Relaxed structures: amorphous B59Si41 oxynitride with 11% N

A learned potential made each cell by melting and quenching, and DFT then relaxed it at 0 K.

A cell of the glass, with its volume free (B23N7O56Si16), relaxed in r2SCAN+rVV10:
102
Lattice="11.1287 0 0 0 11.1287 0 0 0 11.1287" pbc="T T T"
O 10.166 1.13 0.24
O 1.194 5.978 0.359
O 9.809 4.285 0.454
O 5.655 4.265 0.563
O 8.414 10.295 0.631
O 2.996 1.782 0.966
B 4.239 7.435 1.087
Si 9.623 11.123 1.299
B 4.75 4.828 1.378
O 3.323 8.37 1.491
N 4.332 6.185 1.729
B 9.763 4.34 1.823
O 10.737 10.111 1.813
Si 0.712 6.299 1.88
O 0.311 7.853 1.945
B 0.545 9.184 2.127
N 3.767 4.124 2.177
Si 3.339 2.523 2.417
B 3.24 5.474 2.37
B 3.016 9.297 2.432
O 9.004 0.822 2.518
O 8.902 3.502 2.483
N 10.614 5.25 2.542
O 8.279 7.732 2.602
O 1.73 9.661 2.647
O 2.041 5.939 2.795
B 7.195 8.257 2.768
O 5.976 8.717 2.939
O 4.524 1.649 3.057
B 5.345 9.944 3.123
O 3.994 9.988 3.113
B 5.817 1.26 3.239
Si 8.472 2.145 3.237
O 1.932 2.592 3.234
O 6.839 2.155 3.307
O 6.122 11.04 3.332
B 1.878 3.46 4.309
Si 10.699 5.174 4.282
O 9.147 2.114 4.701
O 0.753 4.124 4.654
O 11.007 6.72 4.693
O 3.006 3.595 5.078
O 9.477 4.638 5.229
O 10.903 9.297 5.427
O 8.724 7.767 5.666
Si 10.358 7.783 5.717
O 0.271 0.475 5.93
Si 9.307 3.159 5.928
B 11.077 10.34 6.311
B 0.53 1.692 6.533
O 4.492 2.075 6.596
Si 3.145 2.946 6.56
O 7.861 3.064 6.737
O 1.835 2.02 6.756
N 10.623 2.664 6.936
O 6.434 7.192 6.953
Si 7.805 8.087 6.962
O 7.486 9.673 6.952
B 7.597 1.829 7.245
O 10.751 7.239 7.212
B 5.031 1.03 7.281
O 8.669 0.933 7.491
O 4.297 11.018 7.512
N 6.418 1.046 7.606
O 3.308 4.141 7.622
O 3.143 8.675 7.702
O 10.893 10.055 7.655
B 5.524 7.392 7.956
Si 7.567 10.929 7.95
N 4.311 6.613 8.181
B 9.895 7.124 8.281
O 8.67 7.72 8.293
B 10.445 2.749 8.368
B 3.146 7.466 8.357
Si 3.294 10.144 8.391
O 1.845 10.802 8.513
Si 4.157 4.973 8.695
B 0.537 10.487 8.686
O 5.818 8.457 8.798
N 9.808 3.943 8.932
O 5.578 4.293 9.03
O 0.935 4.785 9.147
B 10.735 5.039 9.07
O 10.942 1.735 9.155
O 2.106 7.166 9.211
O 10.264 6.313 9.316
O 7.916 10.516 9.46
O 3.789 1.839 9.7
O 3.887 9.863 9.893
O 11.098 10.665 9.928
Si 1.856 5.779 10.042
O 3.297 5.033 10.1
B 10.715 0.832 10.162
Si 5.207 8.982 10.209
Si 8.828 4.088 10.315
Si 6.509 4.219 10.336
O 7.72 5.326 10.273
O 7.595 2.958 10.376
B 7.545 10.245 10.738
B 3.405 1.819 10.861
O 6.252 9.893 11.025
O 4.954 7.651 11.077

A cell of the glass, with its volume free (B23N7O56Si16), relaxed in r2SCAN+rVV10:
102
Lattice="11.0533 0 0 0 11.0533 0 0 0 11.0533" pbc="T T T"
O 7.642 2.946 0.122
B 1.59 0.185 0.208
O 3.271 4.39 0.17
O 1.042 3.617 0.305
O 5.612 10.583 0.321
N 3.009 0.107 0.568
N 0.565 6.157 0.658
B 0.755 7.537 0.984
O 0.706 0.669 1.132
O 5.531 3.919 1.33
Si 0.382 4.635 1.434
Si 6.854 3.017 1.537
O 6.456 7.493 1.496
O 9.858 4.254 1.675
Si 5.945 0.007 1.827
B 3.316 0.213 2.005
O 6.452 1.527 1.962
O 0.931 8.033 2.246
B 1.122 1.025 2.39
O 7.08 10.081 2.372
B 5.8 7.215 2.633
O 4.512 10.963 2.584
O 7.769 3.719 2.662
B 9.133 3.856 2.779
O 2.349 0.657 2.857
O 1.047 4.348 2.89
O 4.986 6.125 2.97
O 0.339 1.793 3.164
B 0.301 8.324 3.414
B 7.425 9.708 3.635
O 8.453 8.814 3.72
O 5.912 7.961 3.83
Si 0.36 3.237 3.883
O 0.464 9.568 3.95
O 10.541 7.401 4.04
N 9.731 3.524 4.05
O 8.278 6.194 4.5
Si 5.155 6.656 4.547
Si 9.04 7.622 4.612
O 6.866 10.367 4.699
O 7.62 1.834 4.987
B 0.614 10.136 5.184
O 1.153 3.2 5.275
B 7.466 5.374 5.254
Si 8.752 2.961 5.354
O 6.141 5.702 5.411
O 3.903 6.994 5.477
O 2.552 5.084 5.56
O 10.752 11.041 5.623
Si 7.11 0.48 5.764
O 3.464 0.257 5.858
O 7.938 4.267 5.887
O 1.677 9.739 5.947
B 1.84 4.042 6.089
B 3.065 6.178 6.209
O 8.928 8.065 6.17
B 2.864 10.206 6.394
O 9.709 2.258 6.491
B 4.334 1.039 6.585
O 8.351 0.052 6.738
N 5.743 0.733 6.775
Si 9.855 0.651 6.799
N 0.399 6.269 7.227
O 3.818 2.117 7.277
B 8.287 7.698 7.327
O 1.87 3.756 7.431
O 2.802 6.466 7.512
O 3.5 9.588 7.457
B 10.243 6.454 7.583
O 7.139 8.284 7.719
O 1.524 1.119 8.038
Si 2.468 2.427 8.129
B 1.545 6.253 8.058
N 8.965 6.663 8.087
O 10.447 0.231 8.263
Si 6.055 0.624 8.462
B 2.993 9.167 8.646
B 0.656 0.36 8.788
O 1.701 8.72 8.822
O 7.088 1.798 8.869
B 6.761 8.936 8.875
O 6.725 10.277 8.865
O 8.022 4.263 8.959
O 4.652 0.7 9.323
O 1.487 6.04 9.436
Si 8.743 5.613 9.462
O 2.537 2.757 9.705
Si 7.064 3.175 9.679
O 5.523 3.706 9.79
O 3.782 9.315 9.777
O 10.28 5.333 9.856
O 6.454 8.272 10.014
B 1.122 9.252 9.975
N 1.06 10.709 10
B 0.429 5.866 10.266
Si 4.255 10.693 10.505
B 2.274 3.6 10.746
O 7.896 6.246 10.686
O 5.21 6.079 10.787
Si 4.86 4.523 11.04
Si 6.497 7.021 11
O 0.734 8.474 11.011

A cell of the glass, with its volume free (B23N7O56Si16), relaxed in r2SCAN+rVV10:
102
Lattice="10.9536 0 0 0 10.9536 0 0 0 10.9536" pbc="T T T"
O 6.823 10.929 0.029
O 8.557 4.796 0.073
Si 9.637 5.984 0.212
O 10.478 0.371 0.31
O 8.679 2.259 0.431
Si 7.681 3.537 0.607
O 10.757 8.974 0.564
O 0.394 2.868 0.72
O 8.638 7.186 0.775
N 6.045 7.604 0.778
O 10.872 5.527 1.177
B 7.406 7.367 1.216
Si 6.676 10.821 1.632
B 0.516 8.852 1.715
Si 0.264 4.061 1.804
O 1.623 9.641 1.856
O 7.669 9.584 2.038
O 5.075 10.667 1.974
B 5.592 7.299 2.098
O 4.806 2.083 2.315
N 7.25 3.706 2.312
B 4.305 0.798 2.378
O 7.145 1.081 2.61
O 9.875 3.667 2.586
O 6.944 7.032 2.629
O 0.148 7.928 2.679
O 1.508 4.072 2.829
O 4.507 7.164 2.822
O 3.071 0.596 2.926
Si 6.272 2.44 2.934
O 9.699 10.367 3.034
B 8.525 9.674 3.135
Si 2.291 10.172 3.239
O 2.228 6.985 3.344
B 3.341 7.748 3.306
Si 8.567 4.102 3.372
O 8.592 5.719 3.624
B 0.909 7.3 3.635
O 3.371 9.048 3.703
B 7.447 6.402 3.808
B 1.49 3.669 4.153
O 10.597 1.528 4.343
O 8.08 9.119 4.298
O 1.089 10.316 4.313
Si 10.521 10.879 4.372
O 6.062 2.769 4.491
O 2.558 3.042 4.68
O 8.717 3.347 4.802
O 0.377 6.964 4.847
O 0.377 3.927 4.932
O 6.704 6.414 4.9
Si 10.205 2.811 5.249
O 4.808 5.02 5.22
B 5.43 6.237 5.381
B 8.299 9.889 5.466
O 9.588 10.416 5.607
Si 5.298 3.551 5.695
B 2.814 2.318 5.843
O 4.803 7.25 5.997
O 2.502 7.496 6.279
N 7.24 10.206 6.298
O 1.993 1.414 6.405
N 4.139 2.527 6.376
Si 0.894 7.247 6.365
O 10.161 2.469 6.8
B 3.677 7.037 6.778
B 6.781 0.272 6.924
O 6.361 3.807 6.912
O 0.125 8.568 6.904
B 4.684 1.438 7.158
N 6.166 1.416 7.4
B 6.871 2.714 7.546
O 0.66 6.091 7.502
O 3.898 0.447 7.593
B 2.434 0.667 7.61
O 1.747 10.397 7.765
O 3.834 6.348 7.939
O 8.927 0.53 8.117
Si 9.403 2.07 8.14
Si 0.69 9.337 8.246
O 8.017 2.894 8.252
O 2.149 1.543 8.834
B 9.096 10.372 8.868
Si 0.862 6.542 9.074
O 1.355 8.094 9.099
O 7.978 9.716 9.312
N 10.394 9.9 9.273
O 10.352 2.348 9.393
B 3.097 2.136 9.47
Si 3.669 6.109 9.534
O 2.092 5.744 9.8
O 10.362 6.361 9.785
O 5.786 9.096 9.831
B 6.858 9.937 10.03
N 4.105 2.658 10.072
O 4.723 5.022 10.083
B 5.01 3.676 10.311
O 4.092 7.499 10.275
B 5.288 8.074 10.558
B 10.582 10.069 10.705
O 6.296 3.399 10.786
Si 10.22 1.943 10.95

A cell of the glass, with its volume free (B23N7O56Si16), relaxed in r2SCAN+rVV10:
102
Lattice="11.1221 0 0 0 11.1221 0 0 0 11.1221" pbc="T T T"
B 3.296 1.612 0.189
O 2.303 4.852 0.203
O 9.398 7.502 0.287
B 9.749 10.676 0.563
O 9.657 0.888 0.716
O 3.393 9.544 0.651
O 5.894 10.257 0.711
O 10.549 3.333 0.834
B 6.37 5.607 0.922
O 3.545 1.982 1.432
O 7.969 2.77 1.353
O 5.921 4.407 1.444
Si 9.501 2.282 1.51
O 7.503 6.156 1.474
O 10.33 9.859 1.496
Si 8.605 7.333 1.702
Si 2.189 5.285 1.757
B 0.437 9.467 1.91
B 2.769 9.707 1.86
O 3.203 6.521 1.982
O 5.344 7.976 1.958
Si 6.257 9.303 1.969
N 1.522 10.438 1.991
O 0.688 5.783 2.138
O 0.683 8.14 2.162
Si 6.825 3.354 2.309
B 0.01 6.947 2.32
N 7.872 8.765 2.251
B 2.743 2.459 2.484
N 2.686 3.98 2.728
O 9.805 6.89 2.7
Si 4.016 7.627 2.801
B 1.193 0.413 2.882
O 1.658 1.686 2.867
O 5.956 2.126 2.937
O 3.219 9.029 2.971
O 9.804 2.115 3.088
O 6.257 10.132 3.404
O 7.459 4.09 3.584
Si 7.812 9.663 3.743
O 0.219 0.128 3.826
B 3.572 3.888 3.807
O 8.747 10.953 3.849
O 3.782 2.421 3.874
B 5.176 2.179 4.036
Si 9.945 0.876 4.118
O 4.428 7.026 4.241
B 7.541 5.103 4.468
B 5.115 5.887 4.546
N 4.402 4.618 4.725
O 6.48 5.961 4.692
O 8.736 5.234 5.104
O 7.969 8.762 5.065
O 5.595 2.299 5.335
O 9.806 1.398 5.633
Si 4.858 3.589 6.053
O 10.875 6.354 6.3
Si 9.374 5.743 6.483
O 1.36 4.619 6.555
Si 8.229 8.514 6.631
B 1.004 5.931 6.667
B 10.256 1.235 6.899
O 3.565 3.156 6.913
O 5.816 4.431 7.019
O 8.414 6.945 7.005
O 9.643 9.251 7.016
O 0.226 0.434 7.211
O 1.948 6.767 7.195
O 6.928 9.023 7.469
Si 2.199 3.695 7.595
O 9.46 4.546 7.551
O 0.805 8.787 7.675
O 1.267 2.41 7.814
B 1.243 1.051 7.865
O 9.637 1.874 7.927
B 1.845 7.93 7.911
B 10.588 8.751 7.889
O 7.37 3.125 8.199
B 6.505 4.179 8.17
Si 8.967 3.253 8.395
O 2.216 0.367 8.565
N 5.179 7.092 8.773
O 2.812 8.209 8.838
Si 6.282 8.471 8.861
O 2.52 4.431 9.01
B 4.153 8.127 9.057
O 10.157 8.151 9.052
O 6.385 4.955 9.269
N 4.918 9.319 9.472
B 2.783 0.925 9.658
B 5.673 6.061 9.676
O 7.538 8.244 9.841
O 9.322 3.477 9.956
O 0.383 4.33 9.982
B 1.737 4.496 10.147
Si 9.091 8.509 10.201
N 3.979 0.651 10.44
O 2.219 1.958 10.456
B 10.478 3.725 10.644
O 9.23 10.09 10.564
Si 4.57 10.238 10.853
O 5.662 6.222 11.038

A cell of the glass, with its volume free (B23N7O56Si16), relaxed in r2SCAN+rVV10:
102
Lattice="10.8731 0 0 0 10.8731 0 0 0 10.8731" pbc="T T T"
O 4.592 0.083 0.037
O 8.851 7.494 0.05
O 0.015 9.049 0.063
Si 1.209 10.107 0.272
O 0.939 3.808 0.445
O 2.59 9.274 0.378
B 0.09 2.747 0.569
Si 5.202 6.78 0.592
B 7.153 1.887 0.733
O 5.042 8.394 0.664
O 6.018 2.629 0.753
B 1.473 5.019 0.775
Si 4.072 9.659 0.893
Si 9.667 8.502 0.966
O 8.702 9.769 1.29
O 7.219 0.734 1.449
O 4.059 3.552 1.551
O 0.953 10.814 1.722
O 10.498 2.455 1.811
B 5.289 3.001 1.819
O 2.242 5.315 1.888
B 8.124 10.776 2.022
N 5.103 6.072 2.183
Si 3.749 4.949 2.344
O 10.222 7.688 2.283
O 4.059 10.084 2.443
O 8.377 3.645 2.58
Si 9.942 3.41 2.957
O 10.663 4.85 3.101
B 0.924 10.451 3.053
N 5.761 2.987 3.2
B 6.174 6.326 3.204
O 8.426 0.057 3.351
O 6.585 7.6 3.506
B 9.853 7.652 3.619
B 3.423 10.334 3.619
Si 7.213 3.734 3.701
O 10.648 10.13 3.714
B 9.29 9.915 3.754
O 2.074 10.36 3.792
O 3.653 4.544 3.934
O 6.873 5.332 3.859
N 8.807 8.6 4.043
B 0.255 5.513 4.212
O 10.102 2.601 4.348
Si 4.593 3.317 4.432
B 7.482 8.097 4.474
N 10.506 6.783 4.581
O 4.231 10.536 4.726
O 3.785 1.968 4.78
O 7.878 3.05 5.038
O 1.146 4.871 5.029
B 4.461 0.872 5.275
B 9.108 2.484 5.273
O 5.492 3.819 5.651
B 2.241 5.119 5.812
O 2.793 6.393 5.918
N 7.111 8.077 5.853
O 5.441 1.024 6.239
Si 10.233 6.952 6.292
O 9.421 1.837 6.434
B 5.875 7.55 6.431
O 2.723 4.124 6.631
O 5.68 6.227 6.631
O 9.332 5.675 6.734
O 9.58 8.35 6.752
O 5.03 8.471 6.923
Si 5.827 4.665 6.965
O 2.718 8.884 6.997
Si 2.245 7.344 7.118
O 0.695 6.961 7.193
Si 8.064 8.651 7.184
B 10.135 2.253 7.523
O 7.27 4.257 7.532
O 7.917 10.206 7.508
B 5.327 1.128 7.579
B 3.974 9.017 7.571
B 3.342 4.216 7.867
Si 8.776 4.711 7.914
O 4.697 4.235 8.039
O 0.26 1.451 8.05
O 9.798 3.467 8.088
O 4.087 1.269 8.247
B 7.635 0.253 8.476
O 7.629 7.808 8.532
N 6.263 0.701 8.63
O 2.873 6.969 8.565
O 4.196 9.623 8.767
O 2.585 4.432 8.985
O 8.712 0.696 9.213
Si 4.755 0.176 9.314
O 8.669 5.51 9.31
B 0.457 1.214 9.383
Si 2.716 5.878 9.724
Si 7.903 6.84 9.823
O 1.323 0.251 9.869
B 9.099 1.643 10.154
N 10.494 1.904 10.355
O 6.534 6.476 10.599
O 1.413 6.001 10.675
O 4.007 6.035 10.678
O 8.168 2.348 10.841

A cell of the glass, with its volume free (B23N7O56Si16), relaxed in r2SCAN+rVV10:
102
Lattice="11.3148 0 0 0 11.3148 0 0 0 11.3148" pbc="T T T"
O 9.483 10.013 0.197
O 2.543 9.551 0.339
N 4.981 10.749 0.325
O 4.916 3.672 0.354
Si 3.27 11.046 0.414
B 10.827 1.39 0.528
N 7.421 3.205 0.694
B 1.132 7.548 0.745
O 7.29 11.269 0.739
O 11.253 8.232 0.799
B 6.021 3.522 1.044
B 6 0.074 1.15
O 0.596 1.928 1.141
O 9.695 1.105 1.235
Si 8.816 11.069 1.217
O 2.818 0.665 1.642
O 1.755 7.13 1.873
B 7.552 3.393 2.116
O 5.571 0.762 2.233
Si 1.63 1.559 2.317
O 6.201 3.605 2.457
O 8.799 10.589 2.754
O 2.206 2.92 2.95
O 8.61 3.35 2.951
O 8.635 8.071 3.083
O 1.428 5.092 3.428
O 9.046 5.599 3.388
Si 1.337 6.688 3.36
O 0.831 0.733 3.474
B 5.878 1.207 3.479
O 6.456 9.584 3.545
B 9.229 4.3 3.697
O 11.147 7.182 3.672
Si 8.093 9.486 3.658
B 1.859 3.887 3.865
Si 9.569 7.029 3.893
O 7.149 1.17 4.002
O 4.864 1.671 4.274
B 5.513 8.911 4.262
O 4.217 9.273 4.28
O 2.366 7.363 4.416
O 1.723 9.91 4.608
O 10.035 3.943 4.742
Si 1.212 0.086 4.913
B 7.518 2.048 5.015
O 5.949 7.846 5.037
Si 2.818 8.798 4.995
O 1.942 3.655 5.209
O 8.503 9.606 5.232
B 5.192 2.488 5.333
B 6.027 6.589 5.336
O 8.817 1.991 5.438
B 9.93 2.763 5.428
O 9.278 7.346 5.471
O 2.362 1.007 5.593
N 6.538 2.903 5.599
N 6.193 5.363 5.59
B 8.968 8.579 6.011
O 11.311 11.301 6.008
O 10.995 2.317 6.147
Si 2.632 2.51 6.114
O 4.206 2.853 6.201
B 6.655 4.226 6.264
O 2.922 8.743 6.588
B 10.866 1.061 6.729
O 9.121 8.74 7.357
O 7.198 4.353 7.515
O 2.134 2.549 7.676
O 11.272 7.272 7.681
B 3.43 8.58 7.846
O 10.373 0.962 7.988
O 4.601 7.909 7.972
B 0.965 6.554 8.073
O 8.948 6.184 8.179
Si 9.753 7.564 8.283
N 1.957 5.872 8.535
Si 7.497 5.558 8.568
O 6.461 6.769 8.736
B 2.766 2.849 8.781
B 5.585 7.813 8.946
O 2.715 9.104 8.883
O 11.063 3.34 9.213
Si 10.22 1.927 9.272
O 8.68 2.329 9.638
N 3.425 3.087 9.842
O 9.833 8.029 9.818
O 7.625 4.799 9.977
N 5.669 8.758 9.989
O 0.413 9.783 10.015
Si 2.018 9.873 10.093
O 2.639 0.098 10.23
Si 1.996 5.751 10.214
B 11.033 4.095 10.38
O 10.876 1.121 10.508
Si 8.39 3.571 10.681
B 3.916 4.004 10.778
O 0.771 4.825 10.791
O 1.63 7.226 10.823
B 5.368 9.723 10.756
O 3.399 5.278 10.887
Si 10.568 9.021 10.868
O 9.891 4.058 11.168
